Relaxed structures from a DFT study of a Si dangling bond (backed by one Ge, one O and one Si) near the interface of HfO2/SiO2 on Si0.5Ge0.5(001) strained to Si

They can include metastable forms and reference structures, such as a clean host or a free molecule. Learned potentials proposed many of the starting structures, and made any amorphous part.

A periodic cell (Ge40H3Hf33O130Si82, charge -1), relaxed in r2SCAN:
288
Lattice="10.8885 0 0 0 10.8885 0 1.0953 -0.3708 38.3968" pbc="T T T"
O 2.827 2.757 0.005
O 8.312 8.104 0.052
Si 4.022 3.857 0.18
Si 1.963 7.058 0.247
Si 9.453 9.255 0.164
Si 1.612 1.701 0.294
Si 7.478 1.802 0.449
Si 7.166 6.989 0.373
Si 9.104 3.614 0.455
Si 2.908 0.012 1.396
Ge 5.501 8.321 1.41
Si 0.198 8.097 1.458
Si 8.461 0.031 1.587
Si 5.629 2.733 1.555
Si 3.028 5.499 1.588
Ge 0.072 2.784 1.672
Si 8.282 5.416 1.686
Ge 1.568 9.535 2.848
Si 4.215 1.344 2.881
Si 9.745 6.784 2.944
Ge 6.972 9.565 2.909
Ge 1.546 4.193 2.973
Ge 4.346 6.88 2.99
Ge 9.745 1.314 3.111
Ge 6.916 4.08 3.069
Si 5.568 0.012 4.321
Si 2.91 2.731 4.289
Si 2.92 8.221 4.331
Si 8.361 8.169 4.285
Si 8.347 2.727 4.42
Si 0.162 5.484 4.407
Ge 0.261 10.823 4.431
Ge 5.614 5.493 4.479
Ge 6.96 1.344 5.749
Ge 1.568 6.848 5.746
Ge 1.603 1.403 5.793
Ge 4.176 4.089 5.785
Si 9.713 4.093 5.79
Ge 7.054 6.869 5.818
Si 4.261 9.546 5.764
Ge 9.664 9.502 5.775
Si 2.944 0.017 7.183
Si 8.343 0.02 7.163
Ge 5.605 2.735 7.171
Si 11.051 2.725 7.18
Si 8.385 5.449 7.193
Si 2.891 5.502 7.186
Si 5.605 8.194 7.183
Ge 11.064 8.162 7.2
Ge 4.26 1.382 8.625
Si 9.686 1.361 8.562
Ge 1.547 4.111 8.565
Ge 6.988 4.109 8.594
Si 4.264 6.815 8.578
Ge 9.693 6.807 8.642
Ge 7.013 9.539 8.578
Ge 1.559 9.559 8.595
Ge 5.67 0.026 10.03
Si 10.996 -0.015 9.959
Si 8.336 2.7 9.966
Si 2.939 2.81 9.988
Si 5.589 5.453 9.988
Si 2.939 8.177 9.97
Si 8.352 8.2 10.028
Ge 11.076 5.438 10.052
Ge 1.54 1.373 11.233
Si 4.293 4.119 11.445
Ge 9.619 4.07 11.406
Ge 6.966 6.808 11.386
Ge 1.586 6.856 11.422
Ge 4.293 9.52 11.407
Si 9.68 9.545 11.442
Ge 7.031 1.392 11.495
Si 2.917 0.089 12.644
Ge 11.042 2.643 12.705
Si 2.969 5.514 12.82
Si 8.297 5.468 12.816
Si 11.052 8.191 12.801
Si 8.334 -0.046 12.913
Si 5.618 2.749 12.874
Ge 5.662 8.172 12.906
Ge 1.548 4.076 14.02
Ge 1.611 9.611 14.043
Si 4.239 1.316 14.154
Si 9.689 6.822 14.164
Ge 9.741 1.29 14.26
Ge 6.962 4.122 14.315
Ge 4.204 6.878 14.38
Ge 7.027 9.523 14.474
Si 2.636 2.511 15.373
Si 10.893 5.224 15.35
Si 0.541 0.194 15.52
Si 8.699 2.982 15.498
Si 3.263 8.791 15.531
Si 5.05 10.441 15.514
Si 5.841 5.772 15.655
Si 8.256 7.833 15.768
O 1.565 1.402 15.932
O 9.812 4.112 15.964
O 7.052 6.78 16.09
H 0.752 5.875 16.449
O 3.1 3.295 16.727
O 8.167 2.219 16.843
H 5.284 0.033 16.908
O 11.209 10.281 16.941
O 2.499 8.688 17.015
O 5.134 5.415 17.08
O 8.949 8.06 17.256
Si 1.298 9.374 17.883
Si 2.618 3.363 18.269
O 6.497 3.561 18.275
O 10.058 5.902 18.341
Si 7.88 2.724 18.35
O 1.094 3.966 18.386
Si 5.327 4.654 18.478
Si 9.812 7.495 18.517
O 11.247 8.241 18.559
O 9.258 3.46 18.835
O 2.7 1.883 18.895
O 3.839 4.198 18.971
Si 10.536 4.481 18.977
O 1.98 10.249 19.065
O 7.482 1.498 19.303
O 5.944 5.589 19.65
Si 2.095 0.762 19.871
O 9.028 7.749 19.95
O 0.598 1.293 20.241
O 6.696 10.076 20.325
Si 7.562 0.551 20.595
O 10.77 4.72 20.551
O 9.159 0.262 20.782
O 2.966 0.596 21.218
Si 6.418 5.193 21.15
Si 10.418 1.041 21.401
O 7.866 4.536 21.405
Si 9.232 7.996 21.546
Hf 6.033 8.805 21.658
O 5.322 4.156 21.787
O 6.422 6.666 21.854
O 10.409 8.951 21.909
O 7.107 1.217 21.986
O 3.292 5.762 22.002
O 10.059 2.423 22.246
Hf 9.756 4.471 22.16
O 4.179 8.237 22.207
O 9.355 6.584 22.4
O 7.899 8.579 22.386
O 2.886 3.149 22.514
Si 3.925 4.371 22.538
O 1.584 7.695 22.491
O 11.065 0.281 22.681
Si 3.05 7.19 22.706
O 5.424 10.284 22.918
Hf 3.184 1.039 23.132
O 11.327 4.818 23.481
Hf 0.724 9.235 23.46
O 2.615 9.958 23.624
Hf 7.624 6.647 23.671
Hf 6.613 0.856 23.878
O 4.939 1.965 23.925
O 1.62 1.814 24.07
O 3.874 4.611 24.192
O 6.508 5.019 24.153
Hf 10.467 1.541 24.306
O 8.442 1.986 24.346
O 8.896 4.873 24.284
O 3.386 7.218 24.38
O 5.918 7.628 24.372
Hf 1.879 3.83 24.513
Hf 4.471 9.204 24.469
O 11.498 7.831 24.996
Hf 10.466 6.035 25.076
O 8.77 7.459 25.125
O 10.669 10.6 25.074
O 6.256 10.154 25.233
Hf 7.537 3.614 25.349
Hf 5.079 5.933 25.321
O 3.752 0.338 25.392
O 11.035 3.078 25.598
O 1.418 5.484 25.802
O 6.617 1.678 25.886
Hf 4.579 2.201 26.066
O 2.753 3.01 26.234
O 5.623 4.017 26.26
Hf 2.193 7.32 26.35
O 3.753 8.776 26.37
O 6.738 6.275 26.657
O 3.797 6.029 26.84
O 9.828 5.999 26.947
O 8.636 9.773 26.863
Hf 6.849 -0.244 27.103
Hf 8.335 7.59 27.126
Hf 10.556 10.419 27.133
O 1.492 0.775 27.18
O 8.034 3.762 27.238
O 1.318 9.12 27.207
Hf 3.054 10.473 27.25
O 9.959 1.453 27.368
Hf 0.976 2.714 27.503
O 4.731 0.882 27.686
O 6.529 8.817 27.897
Hf 6.548 4.916 28.23
O 1.987 6.908 28.406
O 10.009 7.95 28.357
O 7.304 1.137 28.528
O 10.427 3.917 28.535
O 2.281 3.793 28.65
Hf 8.914 2.497 28.719
O 4.946 3.664 28.78
Hf 3.417 5.473 28.83
O 8.059 6.178 28.881
Hf 9.992 5.855 29.097
O 5.263 6.387 29.18
O 2.809 9.726 29.209
O 10.659 10.336 29.21
Hf 0.871 8.512 29.322
Hf 5.638 1.881 29.552
O 0.964 1.87 29.671
O 7.34 3.476 29.738
Hf 5.798 8.328 29.735
O 5.453 10.492 30
O 3.764 1.51 30.222
O 11.111 6.934 30.444
Hf 2.393 2.973 30.537
O 9.322 1.886 30.604
O 2.944 5.114 30.709
O 7.414 8.192 30.705
Hf 10.94 0.492 30.926
Hf 3.649 10.366 30.867
O 9.575 4.676 31.063
O 4.439 8.475 31.227
O 0.948 9.362 31.225
O 5.882 2.516 31.571
Hf 7.966 3.251 31.74
O 1.98 0.86 31.929
O 1.088 3.692 31.977
Si 10.61 4.507 32.287
Si 7.746 8.396 32.276
O 3.534 3.383 32.397
O 7.102 4.931 32.406
O 9.21 7.835 32.526
Hf 11.202 7.874 32.499
O 9.914 0.094 32.604
O 2.431 7.218 32.597
O 7.501 9.947 32.633
Hf 2.551 5.19 32.801
O 7.834 1.696 32.939
Si 4.862 2.604 32.852
O 11.27 5.816 32.95
O 3.235 9.838 33.029
O 6.535 7.587 33.093
O 4.292 1.112 33.192
Si 8.439 0.242 33.254
Si 2.776 0.478 33.326
O 4.753 5.947 33.273
Hf 4.086 7.957 33.328
O 9.784 3.583 33.373
Si 6.404 5.935 33.433
O 5.462 3.322 34.182
O 11.211 8.724 34.278
O 1.945 0.779 34.634
O 2.461 5.183 34.751
O 7.208 5.829 34.842
O 8.293 0.064 34.87
Si 10.005 3.428 35.05
O 3.427 7.588 35.151
O 11.53 2.874 35.382
O 3.508 2.534 35.64
O 8.8 2.505 35.556
O 9.668 4.915 35.565
O 9.274 7.462 35.567
Si 5.135 2.793 35.719
Si 10.769 8.132 35.714
O 6.221 1.567 35.824
Si 1.979 1.948 35.778
Si 8.512 6.05 35.809
Si 2.451 6.426 35.791
Si 7.827 1.234 35.888
O 11.831 6.958 36.04
O 5.464 3.79 36.963
O 10.839 9.202 36.957
O 1.89 1.247 37.227
O 2.861 5.847 37.246
O 7.915 5.944 37.306
O 8.177 0.788 37.383
H 10.655 3.643 37.504
O 3.943 7.961 38.188
Si 5.164 9.137 38.184

A periodic cell (Ge40H3Hf33O130Si82, net moment 1 μB), relaxed in r2SCAN:
288
Lattice="10.8885 0 0 0 10.8885 0 1.0953 -0.3708 38.3968" pbc="T T T"
O 2.84 2.746 0.008
O 8.311 8.117 0.055
Si 9.46 9.264 0.144
Si 4.032 3.852 0.166
Si 1.969 7.047 0.248
Si 4.045 9.447 0.235
Si 1.588 1.737 0.273
Si 7.213 6.959 0.349
Si 7.482 1.8 0.43
Si 9.113 3.61 0.441
Si 0.199 8.099 1.444
Si 2.821 0.093 1.503
Si 5.643 2.74 1.546
Ge 5.602 8.214 1.538
Si 8.475 0.037 1.574
Si 3.024 5.48 1.582
Ge 0.067 2.79 1.681
Si 8.304 5.403 1.686
Si 4.25 1.375 2.915
Si 9.757 6.783 2.943
Ge 1.533 9.508 2.892
Ge 7.014 9.597 2.947
Ge 1.547 4.19 2.984
Ge 4.311 6.827 3.039
Ge 9.746 1.311 3.115
Ge 6.924 4.08 3.07
Si 5.579 0.018 4.349
Si 2.911 2.738 4.311
Si 8.38 8.164 4.301
Si 8.353 2.728 4.425
Si 0.166 5.485 4.415
Si 2.919 8.219 4.361
Ge 5.63 5.472 4.506
Ge 0.249 10.832 4.461
Ge 1.61 1.403 5.81
Ge 6.973 1.351 5.767
Ge 4.183 4.081 5.81
Si 9.717 4.092 5.796
Ge 1.567 6.842 5.766
Ge 7.062 6.869 5.83
Si 4.269 9.547 5.781
Ge 9.667 9.495 5.8
Si 2.949 0.016 7.199
Si 8.348 0.02 7.181
Ge 5.613 2.731 7.194
Si 11.054 2.728 7.192
Si 8.392 5.446 7.203
Si 2.897 5.498 7.202
Si 5.612 8.193 7.196
Ge 11.07 8.159 7.221
Ge 4.264 1.377 8.641
Si 9.693 1.361 8.573
Ge 1.551 4.109 8.578
Ge 6.995 4.111 8.608
Si 4.271 6.814 8.589
Ge 7.017 9.539 8.592
Ge 1.565 9.559 8.609
Ge 9.695 6.802 8.655
Ge 5.675 0.023 10.044
Si 11.002 -0.015 9.971
Si 8.342 2.699 9.976
Si 2.943 2.809 10
Si 5.595 5.454 9.999
Si 2.945 8.175 9.98
Si 8.356 8.198 10.039
Ge 11.08 5.436 10.065
Ge 1.545 1.373 11.244
Ge 9.623 4.067 11.416
Ge 6.971 6.808 11.396
Ge 1.591 6.855 11.43
Ge 4.297 9.517 11.417
Ge 7.035 1.392 11.504
Si 4.298 4.118 11.453
Si 9.684 9.544 11.45
Si 2.922 0.088 12.651
Ge 11.045 2.641 12.714
Si 2.974 5.513 12.826
Si 8.302 5.467 12.823
Si 11.056 8.191 12.808
Si 8.337 -0.048 12.92
Si 5.622 2.748 12.882
Ge 5.667 8.172 12.915
Ge 1.551 4.077 14.023
Ge 1.615 9.611 14.045
Si 4.243 1.315 14.16
Si 9.693 6.822 14.169
Ge 9.743 1.289 14.265
Ge 6.965 4.123 14.319
Ge 4.206 6.878 14.384
Ge 7.03 9.524 14.482
Si 2.639 2.512 15.377
Si 10.899 5.225 15.356
Si 0.544 0.192 15.524
Si 8.702 2.982 15.502
Si 3.264 8.79 15.536
Si 5.052 10.441 15.522
Si 5.842 5.771 15.659
Si 8.259 7.833 15.772
O 1.566 1.402 15.927
O 9.816 4.112 15.959
O 7.054 6.78 16.084
H 0.763 5.877 16.451
O 3.099 3.301 16.724
O 8.165 2.217 16.839
H 5.289 0.034 16.914
O 11.209 10.275 16.937
O 2.498 8.683 17.012
O 5.13 5.416 17.077
O 8.952 8.063 17.253
Si 1.298 9.369 17.886
Si 7.875 2.723 18.348
Si 2.614 3.366 18.269
O 6.491 3.558 18.261
O 10.053 5.9 18.329
O 1.09 3.966 18.376
Si 5.323 4.652 18.477
Si 9.811 7.491 18.517
O 11.247 8.236 18.555
O 9.253 3.46 18.827
O 2.698 1.882 18.883
O 3.835 4.2 18.968
Si 10.532 4.481 18.971
O 1.982 10.248 19.058
O 7.476 1.495 19.293
O 5.946 5.588 19.643
Si 2.094 0.763 19.864
O 9.024 7.745 19.945
O 0.596 1.293 20.228
O 6.695 10.073 20.313
O 10.767 4.723 20.543
Si 7.561 0.547 20.585
O 9.158 0.262 20.766
Si 6.415 5.192 21.145
O 2.966 0.597 21.209
Si 10.416 1.04 21.388
O 7.863 4.535 21.398
Si 9.228 7.996 21.541
Hf 6.03 8.804 21.646
O 5.319 4.154 21.778
O 6.416 6.665 21.848
O 10.405 8.952 21.898
O 7.107 1.215 21.976
O 3.29 5.761 21.993
O 10.056 2.423 22.234
Hf 9.752 4.471 22.152
O 4.177 8.236 22.208
O 9.352 6.584 22.395
O 7.894 8.578 22.378
O 2.88 3.149 22.505
Si 3.921 4.369 22.528
O 1.58 7.695 22.48
O 11.065 0.282 22.668
Si 3.046 7.188 22.699
O 5.422 10.283 22.907
Hf 3.179 1.039 23.123
Hf 0.721 9.235 23.447
O 11.323 4.82 23.472
O 2.611 9.959 23.615
Hf 7.618 6.645 23.662
Hf 6.609 0.856 23.866
O 4.934 1.965 23.915
O 1.616 1.815 24.063
O 6.503 5.017 24.147
O 3.871 4.607 24.184
Hf 10.463 1.542 24.29
O 8.437 1.987 24.336
O 8.892 4.872 24.275
O 3.379 7.213 24.374
O 5.913 7.625 24.367
Hf 1.875 3.831 24.502
Hf 4.468 9.2 24.455
O 11.494 7.831 24.986
Hf 10.462 6.035 25.063
O 8.766 7.46 25.115
O 10.664 10.603 25.062
O 6.25 10.154 25.221
Hf 7.534 3.613 25.339
Hf 5.073 5.932 25.312
O 3.745 0.341 25.383
O 11.028 3.079 25.587
O 1.412 5.484 25.795
O 6.612 1.677 25.876
Hf 4.574 2.205 26.051
O 2.747 3.013 26.227
O 5.62 4.018 26.257
Hf 2.187 7.321 26.337
O 3.747 8.777 26.358
O 6.733 6.277 26.649
O 3.792 6.03 26.835
O 9.821 5.998 26.937
O 8.632 9.773 26.851
Hf 6.848 -0.242 27.087
Hf 8.33 7.59 27.111
Hf 10.552 10.422 27.117
O 1.485 0.778 27.174
O 8.028 3.761 27.232
O 1.311 9.122 27.195
Hf 3.049 10.477 27.231
O 9.954 1.455 27.359
Hf 0.969 2.718 27.485
O 4.722 0.89 27.679
O 6.525 8.817 27.883
Hf 6.541 4.918 28.217
O 10.004 7.948 28.348
O 1.974 6.906 28.398
O 7.297 1.136 28.519
O 10.421 3.916 28.529
O 2.272 3.794 28.645
Hf 8.907 2.498 28.704
O 4.936 3.668 28.776
Hf 3.409 5.475 28.819
O 8.054 6.175 28.874
Hf 9.986 5.857 29.079
O 5.256 6.389 29.173
O 2.8 9.724 29.193
O 10.651 10.337 29.201
Hf 0.863 8.514 29.306
Hf 5.63 1.883 29.532
O 0.956 1.87 29.671
O 7.329 3.472 29.729
Hf 5.798 8.328 29.714
O 5.442 10.486 29.985
O 3.76 1.509 30.221
O 11.098 6.939 30.441
Hf 2.388 2.971 30.525
O 9.309 1.884 30.598
O 2.939 5.115 30.706
O 7.413 8.201 30.694
Hf 3.639 10.365 30.844
Hf 10.93 0.493 30.911
O 9.566 4.67 31.061
O 4.433 8.47 31.21
O 0.947 9.363 31.214
O 5.878 2.511 31.565
Hf 7.958 3.246 31.721
O 1.976 0.86 31.925
O 1.084 3.692 31.973
Si 10.605 4.505 32.279
Si 7.74 8.404 32.263
O 3.529 3.382 32.397
O 7.104 4.93 32.403
O 9.2 7.843 32.531
Hf 11.192 7.871 32.471
O 9.909 0.094 32.6
O 2.421 7.215 32.585
O 7.49 9.952 32.63
Si 4.86 2.604 32.842
Hf 2.541 5.187 32.784
O 7.832 1.705 32.949
O 11.262 5.814 32.948
O 3.242 9.839 33.018
O 6.528 7.591 33.08
Si 8.434 0.246 33.242
O 4.29 1.119 33.209
Si 2.777 0.477 33.313
O 4.752 5.945 33.264
Hf 4.085 7.954 33.281
O 9.786 3.581 33.373
Si 6.402 5.938 33.417
O 5.462 3.323 34.177
O 11.221 8.719 34.264
O 1.95 0.775 34.63
O 2.468 5.2 34.745
O 7.209 5.84 34.832
O 8.287 0.063 34.865
Si 10.005 3.43 35.037
O 3.446 7.618 35.139
O 11.529 2.876 35.384
O 8.806 2.509 35.571
O 9.67 4.913 35.57
O 9.284 7.464 35.574
O 3.507 2.539 35.652
Si 5.134 2.796 35.703
Si 10.782 8.136 35.697
O 6.215 1.564 35.831
Si 1.978 1.951 35.758
Si 8.517 6.052 35.787
Si 2.472 6.454 35.764
Si 7.827 1.239 35.874
O 11.852 6.977 36.056
O 10.839 9.212 36.946
O 5.467 3.789 36.958
O 1.884 1.251 37.217
O 2.904 5.888 37.228
O 7.914 5.951 37.292
O 8.162 0.779 37.375
H 10.686 3.655 37.504
O 4.004 7.957 38.237

A periodic cell (Ge40H3Hf33O130Si82, charge +1), relaxed in r2SCAN:
288
Lattice="10.8885 0 0 0 10.8885 0 1.0953 -0.3708 38.3968" pbc="T T T"
O 2.841 2.739 0.015
O 8.281 8.14 0.071
Si 9.448 9.274 0.128
Si 1.542 1.793 0.246
Si 4.034 3.852 0.152
Si 1.935 7.01 0.244
Si 7.225 6.943 0.326
Si 7.475 1.802 0.411
Si 9.1 3.622 0.424
Si 3.89 9.326 0.688
Si 0.178 8.093 1.43
Si 5.645 2.748 1.538
Si 8.479 0.047 1.562
Si 2.755 0.2 1.564
Si 3.016 5.465 1.578
Ge 5.662 8.164 1.63
Ge 10.935 2.819 1.688
Si 8.303 5.404 1.687
Si 4.275 1.403 2.948
Ge 1.532 9.464 2.904
Ge 1.548 4.188 2.999
Si 9.756 6.781 2.951
Ge 7.044 9.627 2.981
Ge 9.757 1.305 3.11
Ge 6.937 4.069 3.072
Ge 4.287 6.773 3.086
Si 2.916 2.75 4.335
Si 8.394 8.165 4.317
Si 5.588 0.024 4.375
Si 8.368 2.719 4.43
Si 0.168 5.486 4.425
Si 2.927 8.204 4.395
Ge 5.655 5.447 4.532
Ge 0.265 10.843 4.473
Ge 1.624 1.407 5.83
Ge 6.985 1.359 5.785
Ge 4.189 4.079 5.837
Si 9.722 4.09 5.805
Ge 1.562 6.834 5.79
Ge 7.071 6.873 5.844
Si 4.277 9.548 5.799
Ge 9.686 9.49 5.811
Si 2.957 0.015 7.217
Si 8.363 0.023 7.19
Ge 5.621 2.73 7.217
Si 11.059 2.73 7.205
Si 8.399 5.445 7.213
Si 2.904 5.5 7.222
Si 5.62 8.193 7.211
Ge 11.076 8.159 7.245
Si 9.703 1.362 8.587
Ge 1.56 4.106 8.592
Ge 7.004 4.114 8.622
Si 4.279 6.815 8.604
Ge 7.032 9.537 8.599
Ge 1.573 9.56 8.626
Ge 4.273 1.373 8.66
Ge 9.701 6.796 8.671
Si 11.01 -0.014 9.985
Si 8.35 2.7 9.988
Si 2.952 2.807 10.013
Si 5.603 5.455 10.013
Si 2.953 8.175 9.994
Ge 5.69 0.021 10.054
Ge 11.088 5.433 10.078
Si 8.364 8.195 10.052
Ge 1.553 1.373 11.256
Ge 9.63 4.066 11.428
Ge 6.978 6.809 11.41
Ge 1.599 6.855 11.44
Ge 4.308 9.515 11.426
Ge 7.045 1.393 11.515
Si 4.306 4.118 11.465
Si 9.691 9.543 11.46
Si 2.934 0.089 12.659
Ge 11.052 2.64 12.724
Si 2.981 5.513 12.834
Si 8.309 5.467 12.836
Si 11.064 8.19 12.817
Si 8.344 -0.049 12.929
Si 5.63 2.748 12.893
Ge 5.675 8.173 12.926
Ge 1.557 4.078 14.028
Ge 1.625 9.611 14.048
Si 4.251 1.315 14.17
Si 9.701 6.822 14.177
Ge 9.75 1.287 14.271
Ge 6.972 4.122 14.33
Ge 4.211 6.88 14.389
Ge 7.037 9.526 14.491
Si 2.644 2.513 15.383
Si 10.907 5.225 15.366
Si 0.55 0.189 15.528
Si 8.709 2.978 15.51
Si 3.27 8.791 15.544
Si 5.059 10.441 15.532
Si 5.843 5.772 15.666
Si 8.265 7.833 15.779
O 1.571 1.401 15.921
O 9.824 4.108 15.956
O 7.058 6.78 16.077
H 0.774 5.876 16.456
O 3.1 3.308 16.722
O 8.175 2.207 16.84
H 5.302 0.036 16.921
O 11.213 10.267 16.932
O 2.499 8.678 17.011
O 5.12 5.428 17.077
O 8.956 8.067 17.252
Si 1.3 9.365 17.89
O 6.498 3.572 18.226
Si 7.874 2.727 18.347
Si 2.614 3.366 18.271
O 10.053 5.898 18.315
O 1.091 3.969 18.373
Si 5.325 4.654 18.474
Si 9.813 7.487 18.52
O 11.249 8.231 18.554
O 9.254 3.461 18.821
O 2.698 1.879 18.872
O 3.839 4.197 18.966
Si 10.532 4.483 18.971
O 1.985 10.248 19.054
O 7.454 1.51 19.295
O 5.95 5.586 19.637
Si 2.094 0.765 19.861
O 9.021 7.738 19.941
O 0.596 1.296 20.219
O 6.691 10.076 20.304
O 10.765 4.732 20.538
Si 7.555 0.55 20.58
O 9.155 0.27 20.745
Si 6.412 5.193 21.144
O 2.966 0.6 21.203
Si 10.412 1.044 21.376
O 7.86 4.537 21.393
Si 9.223 7.998 21.538
Hf 6.025 8.809 21.64
O 5.314 4.155 21.772
O 6.411 6.668 21.842
O 10.4 8.957 21.886
O 7.108 1.213 21.974
O 3.286 5.763 21.987
Hf 9.747 4.474 22.148
O 10.051 2.426 22.223
O 4.173 8.239 22.207
O 9.348 6.588 22.393
O 7.888 8.581 22.371
O 2.874 3.151 22.498
Si 3.917 4.37 22.522
O 1.575 7.698 22.471
O 11.058 0.285 22.657
Si 3.04 7.19 22.692
O 5.417 10.287 22.9
Hf 3.174 1.043 23.119
Hf 0.716 9.238 23.437
O 11.318 4.825 23.465
O 2.605 9.962 23.608
Hf 7.611 6.648 23.656
Hf 6.603 0.858 23.861
O 4.929 1.969 23.909
O 1.61 1.819 24.056
O 6.496 5.02 24.143
O 3.865 4.607 24.179
Hf 10.456 1.546 24.277
O 8.431 1.992 24.33
O 8.886 4.874 24.269
O 3.371 7.214 24.369
O 5.906 7.627 24.362
Hf 4.461 9.2 24.445
Hf 1.869 3.835 24.493
O 11.487 7.835 24.977
Hf 10.456 6.039 25.054
O 8.759 7.463 25.108
O 10.656 10.608 25.053
O 6.241 10.156 25.216
Hf 7.529 3.616 25.333
Hf 5.065 5.935 25.305
O 3.736 0.348 25.376
O 11.019 3.083 25.577
O 1.404 5.487 25.789
O 6.605 1.68 25.872
Hf 4.566 2.212 26.041
O 2.738 3.018 26.221
O 5.614 4.022 26.255
Hf 2.178 7.326 26.327
O 3.737 8.781 26.349
O 6.724 6.282 26.645
O 3.784 6.033 26.831
O 8.626 9.776 26.843
O 9.811 6.001 26.929
Hf 6.843 -0.238 27.077
Hf 8.322 7.594 27.1
Hf 10.544 10.428 27.103
O 1.475 0.784 27.17
O 8.019 3.764 27.228
O 1.301 9.127 27.187
Hf 3.042 10.484 27.217
O 9.945 1.461 27.352
Hf 0.959 2.724 27.47
O 4.71 0.9 27.674
O 6.52 8.82 27.876
Hf 6.53 4.923 28.208
O 9.995 7.949 28.341
O 1.959 6.906 28.391
O 7.287 1.138 28.514
O 10.411 3.919 28.525
O 2.26 3.796 28.641
Hf 8.897 2.502 28.693
O 4.923 3.673 28.774
Hf 3.397 5.478 28.807
O 8.045 6.175 28.869
Hf 9.976 5.862 29.064
O 5.243 6.393 29.169
O 2.789 9.723 29.181
O 10.64 10.34 29.193
Hf 0.854 8.519 29.293
Hf 5.617 1.887 29.516
O 0.944 1.872 29.672
O 7.315 3.472 29.723
Hf 5.791 8.33 29.701
O 5.427 10.482 29.974
O 3.751 1.51 30.222
O 11.083 6.947 30.441
Hf 2.378 2.972 30.515
O 9.293 1.885 30.595
O 2.926 5.121 30.702
O 7.406 8.207 30.686
Hf 3.625 10.365 30.827
Hf 10.916 0.496 30.898
O 9.551 4.669 31.058
O 4.423 8.47 31.205
O 0.942 9.368 31.206
O 5.871 2.508 31.562
Hf 7.946 3.245 31.705
O 1.967 0.864 31.922
O 1.075 3.696 31.969
Si 10.594 4.508 32.27
Si 7.728 8.413 32.254
O 3.519 3.387 32.395
O 7.097 4.93 32.401
Hf 11.178 7.873 32.447
O 9.187 7.854 32.538
O 9.9 0.094 32.598
O 2.408 7.22 32.58
O 7.473 9.96 32.627
Si 4.85 2.608 32.832
Hf 2.527 5.191 32.763
O 11.248 5.817 32.944
O 7.826 1.716 32.959
O 3.239 9.845 33.015
O 6.517 7.597 33.072
Si 8.425 0.251 33.232
O 4.28 1.131 33.227
Si 2.771 0.481 33.302
O 4.742 5.948 33.26
Hf 4.078 7.959 33.253
O 9.779 3.585 33.373
Si 6.39 5.945 33.402
O 5.455 3.33 34.171
O 11.223 8.711 34.258
O 1.943 0.78 34.625
O 2.457 5.206 34.738
O 7.196 5.851 34.826
O 8.278 0.064 34.861
Si 9.994 3.436 35.024
O 3.444 7.635 35.136
O 11.519 2.889 35.383
O 8.804 2.513 35.585
O 9.658 4.914 35.576
O 9.282 7.466 35.587
Si 1.966 1.965 35.732
O 3.498 2.549 35.665
Si 5.126 2.801 35.688
Si 2.472 6.467 35.738
Si 10.784 8.133 35.683
O 6.206 1.569 35.838
Si 8.507 6.055 35.767
Si 7.82 1.244 35.859
O 11.856 6.986 36.08
O 10.828 9.214 36.94
O 5.459 3.791 36.954
O 1.858 1.27 37.204
O 2.926 5.902 37.208
O 7.898 5.957 37.283
O 8.143 0.773 37.37
H 10.704 3.671 37.502
O 4.001 7.957 38.302
